Relaxed structures from a DFT study of gaseous BEt2Cl; name: chlorodiethylborane

They can include metastable forms and fragments. An ion may have rearranged or come apart. Learned potentials proposed many of the starting structures.

The neutral form of BEt2Cl (1 B, 4 C, 1 Cl and 10 H atoms, singlet), relaxed in ωB97X-D3(BJ):
16
pbc="F F F"
B 0.237 0.507 0.626
C -1.858 -1.102 0.579
C -1.023 -0.081 1.356
H -2.26 -0.672 -0.352
H -2.714 -1.461 1.171
H -1.261 -1.985 0.298
H -0.669 -0.515 2.311
H -1.649 0.773 1.674
C 1.937 0.741 -1.41
C 0.686 0.093 -0.817
H 1.829 1.835 -1.469
H 2.823 0.539 -0.788
H 2.145 0.367 -2.425
H 0.783 -1.01 -0.804
H -0.191 0.259 -1.472
Cl 1.186 1.71 1.523

The cation of BEt2Cl (1 B, 4 C, 1 Cl and 10 H atoms, charge +1, doublet), relaxed in ωB97X-D3(BJ):
16
pbc="F F F"
B -0.789 0.465 -0.372
C -0.37 -0.121 2.041
C -1.112 -0.626 0.81
H 0.724 -0.169 1.924
H -0.628 -0.805 2.87
H -0.662 0.899 2.325
H -2.213 -0.497 0.844
H -0.872 -1.662 0.552
C 1.534 0.405 -1.34
C 0.173 -0.265 -1.48
H 1.487 1.494 -1.477
H 2.019 0.178 -0.378
H 2.18 -0.022 -2.128
H 0.215 -1.356 -1.4
H -0.395 0.019 -2.39
Cl -1.29 2.065 -0.4

The anion of BEt2Cl (1 B, 4 C, 1 Cl and 10 H atoms, charge -1, doublet), relaxed in ωB97X-D3(BJ):
16
pbc="F F F"
B 0.446 0.023 0.708
C -2.192 0.154 0.648
C -0.957 -0.516 1.283
H -2.159 1.246 0.801
H -3.149 -0.217 1.066
H -2.221 -0.019 -0.443
H -1.016 -1.609 1.109
H -1.005 -0.379 2.379
C 2.235 0.063 -1.266
C 0.785 -0.204 -0.845
H 2.526 1.094 -1.005
H 2.926 -0.611 -0.729
H 2.4 -0.072 -2.353
H 0.512 -1.245 -1.11
H 0.123 0.444 -1.466
Cl 0.745 1.848 1.223
